Relaxed surfaces of NiZnGe6Cu16 (Pm)

Miller indices refer to the conventional cell with roughly a = 15.7 Å, b = 4.2 Å, c = 4.6 Å, beta = 90.1°. A slab's termination, or an adsorbate's site, needn't be the most stable one. Unless it was free, the lattice is the bulk crystal's, which may come from another functional.

A (001) slab (48 Cu, 18 Ge, 3 Ni and 3 Zn atoms), relaxed in r2SCAN with the first 24 atoms held:
72
Lattice="4.1594 0 0 0 15.6209 0 0 0 26.5426" pbc="T T F"
Cu 0 1.299 11.674
Ge 0 3.919 11.712
Cu 0 6.536 11.652
Ge 0 9.162 11.704
Ni 0 11.709 11.699
Ge 0 14.256 11.774
Cu 2.08 0.016 12.489
Cu 2.08 2.624 12.466
Cu 2.08 5.221 12.453
Cu 2.08 7.851 12.462
Zn 2.08 10.495 12.607
Cu 2.08 13.071 12.581
Cu 0 2.611 13.95
Cu 0 5.241 13.942
Cu 0 7.825 13.931
Cu 0 0.031 13.971
Cu 0 10.465 14.031
Cu 0 13.033 14.027
Ge 2.08 1.342 14.716
Cu 2.08 3.927 14.748
Ge 2.08 6.521 14.686
Cu 2.08 9.115 14.781
Cu 2.08 14.392 14.809
Ge 2.08 11.831 14.891
Ge 0 9.143 7.136
Ge 0 3.905 7.189
Ge 0 14.229 7.231
Cu 0 1.262 7.296
Cu 0 6.518 7.28
Ni 0 11.752 7.299
Zn 2.08 10.536 7.669
Cu 2.08 2.611 7.884
Cu 2.08 5.179 7.881
Cu 2.08 7.872 7.866
Cu 2.08 13.036 7.945
Cu 2.08 15.583 7.912
Cu 0 2.613 9.423
Cu 0 5.208 9.425
Cu 0 7.855 9.398
Cu 0 10.431 9.416
Cu 0 15.598 9.448
Cu 0 13.024 9.48
Ge 2.08 1.307 10.133
Ge 2.08 6.532 10.091
Cu 2.08 9.157 10.131
Cu 2.08 3.911 10.158
Cu 2.08 14.326 10.21
Ge 2.08 11.757 10.267
Cu 0 1.318 16.278
Ge 0 3.956 16.306
Cu 0 6.592 16.268
Ge 0 9.196 16.292
Ni 0 11.733 16.321
Ge 0 14.274 16.365
Cu 2.08 0.043 17.042
Cu 2.08 2.626 17.004
Cu 2.08 5.288 16.993
Cu 2.08 7.882 17.043
Zn 2.08 10.532 17.227
Cu 2.08 13.059 17.162
Cu 0 2.635 18.538
Cu 0 5.301 18.532
Cu 0 0.073 18.574
Cu 0 7.868 18.574
Cu 0 10.514 18.712
Cu 0 13.04 18.656
Cu 2.08 3.965 19.141
Ge 2.08 1.374 19.268
Ge 2.08 6.552 19.259
Cu 2.08 9.143 19.283
Cu 2.08 14.419 19.251
Ge 2.08 11.84 19.537

A (001) slab (48 Cu, 18 Ge, 3 Ni and 3 Zn atoms), relaxed in r2SCAN with the first 30 atoms held:
72
Lattice="4.1594 0 0 0 15.6209 0 0 0 27.8033" pbc="T T F"
Ge 2.08 6.506 11.447
Ge 2.08 1.326 11.476
Cu 2.08 3.912 11.509
Cu 2.08 9.1 11.542
Cu 2.08 14.377 11.57
Ge 2.08 11.816 11.652
Cu 0 1.299 13.017
Cu 0 6.536 12.994
Ge 0 9.162 13.046
Ni 0 11.709 13.042
Ge 0 3.919 13.054
Ge 0 14.256 13.116
Cu 2.08 0.016 13.831
Cu 2.08 2.624 13.809
Cu 2.08 5.221 13.795
Cu 2.08 7.851 13.805
Zn 2.08 10.495 13.949
Cu 2.08 13.071 13.923
Cu 0 0.031 15.313
Cu 0 2.611 15.292
Cu 0 5.241 15.284
Cu 0 7.825 15.274
Cu 0 10.465 15.374
Cu 0 13.033 15.369
Ge 2.08 6.521 16.029
Ge 2.08 1.342 16.058
Cu 2.08 3.927 16.091
Cu 2.08 9.115 16.124
Ge 2.08 11.831 16.233
Cu 2.08 14.392 16.152
Ge 2.08 11.927 7.177
Ni 0 11.725 8.372
Ge 0 3.905 8.526
Ge 0 9.128 8.474
Cu 0 1.288 8.631
Cu 0 6.505 8.614
Ge 0 14.274 8.578
Cu 2.08 2.621 9.226
Cu 2.08 5.188 9.219
Cu 2.08 7.849 9.211
Cu 2.08 15.612 9.244
Zn 2.08 10.452 9.297
Cu 2.08 13.072 9.35
Cu 0 7.84 10.746
Cu 0 2.618 10.766
Cu 0 5.203 10.767
Cu 0 10.443 10.775
Cu 0 13.024 10.798
Cu 0 15.613 10.802
Cu 0 1.312 17.62
Ge 0 3.942 17.627
Cu 0 6.6 17.572
Ni 0 11.769 17.578
Ge 0 9.323 17.668
Ge 0 14.286 17.673
Cu 2.08 2.624 18.33
Cu 2.08 5.272 18.298
Cu 2.08 7.902 18.285
Cu 2.08 0.05 18.356
Cu 2.08 13.051 18.41
Cu 0 5.295 19.841
Cu 0 7.858 19.823
Cu 0 10.437 19.842
Cu 0 0.045 19.906
Cu 0 2.621 19.874
Cu 0 13 19.879
Cu 2.08 9.151 20.445
Zn 2.08 11.637 20.428
Cu 2.08 3.962 20.455
Ge 2.08 6.561 20.486
Cu 2.08 14.349 20.501
Ge 2.08 1.357 20.568

A (010) slab (48 Cu, 18 Ge, 3 Ni and 3 Zn atoms), relaxed in r2SCAN with the first 24 atoms held:
72
Lattice="4.5818 0 0 -0.0526 15.6208 0 0 0 24.5386" pbc="T T F"
Cu 3.831 0.012 11.229
Cu 1.565 1.265 11.229
Cu 3.914 2.579 11.229
Ge 1.638 3.826 11.229
Zn 3.931 5.155 11.229
Cu 1.519 6.542 11.229
Cu 3.778 7.798 11.229
Ge 1.416 9.135 11.229
Cu 3.76 10.428 11.229
Cu 1.469 11.729 11.229
Cu 3.764 13.025 11.229
Ge 1.428 14.315 11.229
Cu 0.731 0.002 13.309
Ge 3.111 1.39 13.309
Cu 0.778 2.621 13.309
Ni 3.028 3.938 13.309
Cu 0.774 5.19 13.309
Ge 3.024 6.485 13.309
Cu 0.665 7.829 13.309
Cu 2.963 9.11 13.309
Cu 0.667 10.413 13.309
Ge 3.015 11.728 13.309
Cu 0.666 13.043 13.309
Cu 2.968 14.348 13.309
Zn 3.857 5.251 6.872
Ge 1.459 9.13 6.932
Ge 1.448 14.316 6.931
Ge 1.578 3.839 6.98
Cu 1.513 6.536 7.016
Cu 3.81 -0.001 7.097
Cu 1.521 1.274 7.069
Cu 3.869 2.634 7.077
Cu 3.792 7.822 7.057
Cu 3.755 10.399 7.083
Cu 1.44 11.729 7.076
Cu 3.754 13.044 7.085
Ge 3.095 1.403 9.113
Cu 0.727 5.181 9.111
Ge 3.016 6.472 9.106
Cu 0.684 7.832 9.134
Cu 0.68 10.38 9.145
Ge 3.019 11.72 9.107
Cu 0.675 13.064 9.147
Cu 0.677 15.609 9.139
Cu 0.76 2.646 9.155
Ni 2.975 3.959 9.172
Cu 2.942 9.089 9.152
Cu 2.932 14.345 9.161
Cu 3.825 0.02 15.393
Cu 1.591 1.272 15.381
Cu 3.898 2.553 15.383
Ge 1.608 3.829 15.39
Zn 3.915 5.227 15.406
Cu 1.576 6.53 15.416
Cu 3.79 7.798 15.399
Ge 1.427 9.133 15.432
Cu 3.757 10.458 15.4
Cu 1.501 11.732 15.377
Cu 3.757 13.003 15.399
Ge 1.427 14.317 15.433
Ni 3.006 3.944 17.326
Cu 0.734 0.04 17.457
Cu 0.748 2.62 17.469
Cu 0.751 5.199 17.488
Cu 0.697 7.795 17.465
Cu 3.005 9.089 17.463
Cu 0.685 10.442 17.459
Cu 0.677 13.017 17.462
Cu 2.995 14.362 17.466
Ge 3.067 1.421 17.603
Ge 2.987 11.723 17.608
Ge 3.047 6.44 17.675

A (10-1) slab (48 Cu, 18 Ge, 3 Ni and 3 Zn atoms), relaxed in r2SCAN with the first 34 atoms held:
72
Lattice="4.1594 0 0 0 16.2641 0 0 0 28.7787" pbc="T T F"
Cu 2.08 2.038 11.415
Ge 0 12.786 11.471
Cu 0 6.008 11.729
Cu 2.08 11.421 11.911
Ge 2.08 4.544 12.086
Cu 0 15.37 12.125
Cu 2.08 13.909 12.546
Cu 0 8.512 12.569
Ge 0 1.609 12.9
Cu 2.08 7.006 12.908
Cu 2.08 0.154 13.258
Cu 0 10.978 13.288
Cu 0 4.137 13.579
Ge 2.08 9.581 13.778
Cu 2.08 2.65 13.977
Cu 0 13.507 13.972
Ge 0 6.642 14.369
Cu 2.08 12.061 14.421
Cu 2.08 5.171 14.728
Cu 0 15.987 14.678
Ni 0 9.087 15.082
Ge 2.08 14.554 15.056
Cu 0 2.25 15.412
Zn 2.08 7.666 15.61
Cu 2.08 0.762 15.815
Ge 0 11.511 15.871
Cu 0 4.732 16.129
Cu 2.08 10.145 16.312
Ge 2.08 3.268 16.487
Cu 0 14.094 16.526
Cu 2.08 12.633 16.946
Cu 0 7.236 16.969
Ge 0 0.333 17.3
Cu 2.08 5.73 17.308
Ge 0 14.187 7.267
Cu 2.08 12.908 7.658
Cu 0 0.425 7.933
Cu 2.08 15.311 8.167
Ge 0 2.912 8.53
Cu 2.08 1.514 8.875
Cu 0 12.302 8.931
Cu 0 5.337 9.327
Ge 2.08 10.934 9.317
Cu 2.08 3.934 9.596
Cu 0 14.843 9.679
Ge 0 7.843 9.958
Cu 2.08 13.412 10.076
Cu 2.08 6.467 10.312
Cu 0 1.066 10.364
Ni 0 10.303 10.501
Ge 2.08 15.89 10.687
Cu 0 3.501 11.068
Zn 2.08 8.949 11.078
Cu 2.08 15.118 17.595
Cu 0 9.675 17.778
Cu 0 2.817 17.98
Cu 2.08 1.365 18.34
Cu 0 12.257 18.396
Ge 2.08 8.398 18.523
Ge 0 5.338 18.707
Cu 2.08 10.877 18.722
Cu 2.08 3.849 19.01
Cu 0 14.683 19.066
Ni 0 7.586 19.403
Ge 2.08 13.29 19.448
Cu 0 0.895 19.802
Cu 2.08 15.739 20.046
Cu 0 3.283 20.491
Zn 2.08 6.739 20.581
Ge 2.08 1.896 20.827
Cu 0 5.664 21.144
Cu 2.08 4.349 21.436

A (100) slab (32 Cu, 12 Ge, 2 Ni and 2 Zn atoms), relaxed in r2SCAN with the first 20 atoms held:
48
Lattice="4.1594 0 0 0 9.1635 0 0 0 29.8181" pbc="T T F"
Cu 2.08 1.469 12.315
Ge 0 3.015 12.313
Cu 2.08 6.051 12.315
Ge 0 7.596 12.313
Cu 0 0.666 13.629
Cu 2.08 3.764 13.61
Cu 0 5.248 13.629
Cu 2.08 8.346 13.61
Ge 2.08 1.428 14.9
Cu 0 2.968 14.933
Ge 2.08 6.01 14.9
Cu 0 7.55 14.933
Cu 0 0.679 16.208
Cu 2.08 3.778 16.219
Cu 0 5.26 16.208
Cu 2.08 8.36 16.219
Cu 2.08 1.513 17.471
Cu 2.08 6.094 17.471
Ge 0 3.059 17.597
Ge 0 7.64 17.597
Ge 0 2.854 7.229
Cu 2.08 1.512 7.313
Cu 0 0.605 8.441
Cu 2.08 3.746 8.38
Cu 0 5.081 8.533
Cu 2.08 8.385 8.544
Ge 2.08 6.022 9.457
Cu 0 7.475 9.617
Ge 2.08 1.417 9.751
Cu 0 2.912 9.804
Cu 0 0.586 11.029
Cu 2.08 3.841 11.034
Cu 0 5.296 11.041
Cu 2.08 8.292 11.054
Cu 0 0.747 18.768
Cu 2.08 3.822 18.8
Cu 0 5.243 18.798
Cu 2.08 8.478 18.802
Ge 2.08 6.195 19.999
Ni 0 2.907 20.138
Ni 0 7.485 20.063
Ge 2.08 1.557 20.241
Cu 0 0.575 21.251
Cu 0 5.188 21.346
Zn 2.08 3.819 21.405
Zn 2.08 8.469 21.532
Cu 2.08 6.114 22.477
Ge 0 7.413 22.616

A (20-1) slab (48 Cu, 18 Ge, 3 Ni and 3 Zn atoms), relaxed in r2SCAN with the first 32 atoms held:
72
Lattice="4.1594 0 0 0 18.0836 0 0 0 28.5721" pbc="T T F"
Cu 2.08 0.286 12.316
Cu 0 1.828 12.287
Cu 2.08 4.828 12.334
Ge 0 6.342 12.344
Cu 2.08 13.834 12.344
Cu 0 15.353 12.292
Cu 0 10.81 12.35
Ge 2.08 9.336 12.486
Ge 2.08 2.554 13.577
Cu 0 4.061 13.587
Ni 0 8.54 13.63
Cu 0 13.097 13.629
Cu 2.08 16.094 13.646
Cu 2.08 11.586 13.713
Ge 0 17.593 13.652
Zn 2.08 7.033 13.797
Cu 0 1.796 14.926
Ge 2.08 13.849 14.935
Cu 0 15.331 14.918
Cu 2.08 0.256 14.95
Cu 2.08 4.742 14.973
Cu 0 6.285 15.01
Ge 0 10.698 14.985
Cu 2.08 9.267 15.081
Cu 0 13.045 16.249
Cu 0 17.603 16.244
Cu 2.08 2.519 16.291
Ge 0 4.033 16.301
Cu 0 8.502 16.308
Cu 2.08 11.526 16.302
Cu 2.08 16.062 16.274
Ge 2.08 7.028 16.444
Ge 0 15.344 7.297
Cu 2.08 13.984 7.358
Cu 0 13.091 8.419
Ge 2.08 11.589 8.484
Cu 2.08 16.187 8.454
Cu 0 17.59 8.548
Ni 0 10.922 9.65
Cu 2.08 0.358 9.72
Ge 0 1.791 9.715
Zn 2.08 9.334 9.751
Cu 2.08 13.854 9.807
Cu 0 15.366 9.8
Cu 2.08 2.566 10.97
Cu 0 8.659 10.966
Ge 0 12.96 11.037
Ge 2.08 16.17 11.012
Cu 0 4.008 11.084
Cu 2.08 11.559 11.109
Cu 0 17.66 11.064
Cu 2.08 7.176 11.185
Ni 0 6.081 17.426
Ge 2.08 0.338 17.537
Cu 0 1.75 17.538
Cu 2.08 13.776 17.514
Cu 2.08 9.362 17.571
Cu 0 10.788 17.618
Ge 0 15.27 17.575
Zn 2.08 5.072 18.357
Cu 0 3.911 18.84
Cu 2.08 16.069 18.775
Cu 0 17.583 18.803
Ge 2.08 11.579 18.875
Cu 0 13 18.853
Cu 2.08 2.523 19.002
Cu 2.08 13.848 20.038
Cu 0 15.263 20.128
Cu 2.08 0.265 20.168
Ge 0 1.777 20.207
Cu 0 17.463 21.244
Ge 2.08 16.076 21.279
